Relaxed structures: TaWRh4Ni2

The W and Ta atoms of TaWRh4Ni2 were arranged in different patterns on the sites that they share. All patterns used one cell of 24 atoms with 6 of these sites, and the atoms and the lattice relaxed.

TaWRh4Ni2 (Amm2), relaxed in r2SCAN:
{"group": "Amm2", "cell": {"a": 4.292, "b": 5.409, "c": 9.305}, "sites": [["Ni", "4d", 0, 0.2461, 0.7484], ["Rh", "2a", 0, 0, 0.5011], ["Rh", "2b", 0.5, 0, 0.8329], ["Rh", "4e", 0.5, 0.2498, 0.0877], ["Ta", "2b", 0.5, 0, 0.3307], ["W", "2a", 0, 0, 0.9999]]}

TaWRh4Ni2 (Amm2), relaxed in PBEsol:
{"group": "Amm2", "cell": {"a": 4.276, "b": 5.386, "c": 9.269}, "sites": [["Ni", "4d", 0, 0.2461, 0.7485], ["Rh", "2a", 0, 0, 0.5017], ["Rh", "2b", 0.5, 0, 0.8326], ["Rh", "4e", 0.5, 0.2499, 0.5875], ["Ta", "2b", 0.5, 0, 0.3308], ["W", "2a", 0, 0, 0.9997]]}

TaWRh4Ni2 (C2), relaxed in PBEsol:
{"group": "C2", "cell": {"a": 10.107, "b": 9.273, "c": 6.879, "beta": 96.21}, "sites": [["Ni", "4c", 0.083, 0.2522, 0.1698], ["Ni", "4c", 0.0865, 0.7496, 0.1735], ["Ni", "4c", 0.2486, 0.2512, 0.5001], ["Rh", "2a", 0, 0.4978, 0], ["Rh", "2b", 0, 0.6665, 0.5], ["Rh", "4c", 0.0827, 0.4112, 0.6652], ["Rh", "4c", 0.0831, 0.9124, 0.6641], ["Rh", "4c", 0.1663, 0.1683, 0.8296], ["Rh", "4c", 0.1673, 0.0007, 0.3361], ["Rh", "4c", 0.2485, 0.412, 0.9991], ["Ta", "2a", 0, 0.9997, 0], ["Ta", "4c", 0.1657, 0.67, 0.8352], ["W", "2b", 0, 0.1694, 0.5], ["W", "4c", 0.1674, 0.5004, 0.3322]]}

TaWRh4Ni2 (P1), relaxed in PBEsol:
24
Lattice="-2.6636 4.6587 4.2748 -5.3645 -0.0026 -4.2737 -2.7024 -4.6609 4.2745" pbc="T T T"
Rh -4.014 -0.772 -2.111
Rh -5.396 1.577 -2.125
Rh -6.711 -2.327 0.013
Ni -4.035 -2.306 0.012
Ni -8.023 -0.006 -0.014
W -5.371 -0.004 0.004
Ni -2.693 0.012 0.004
Ni -6.678 2.302 -0.012
Rh -4.001 2.306 -0.003
W -5.342 -3.131 2.127
Rh -2.748 -3.062 2.141
Rh -9.378 -0.808 2.134
Rh -6.745 -0.777 2.132
Rh -4.017 -0.777 2.119
Rh -1.397 -0.746 2.15
Ta -8.018 1.53 2.141
W -2.645 1.54 2.144
Rh -5.386 1.583 2.12
Rh -4.065 3.896 2.132
Ni -4.044 -2.342 4.274
Ta -10.722 -0.013 4.268
Ni -8.047 -0.02 4.289
Ta -5.361 0.005 4.28
Rh -4.012 2.331 4.264
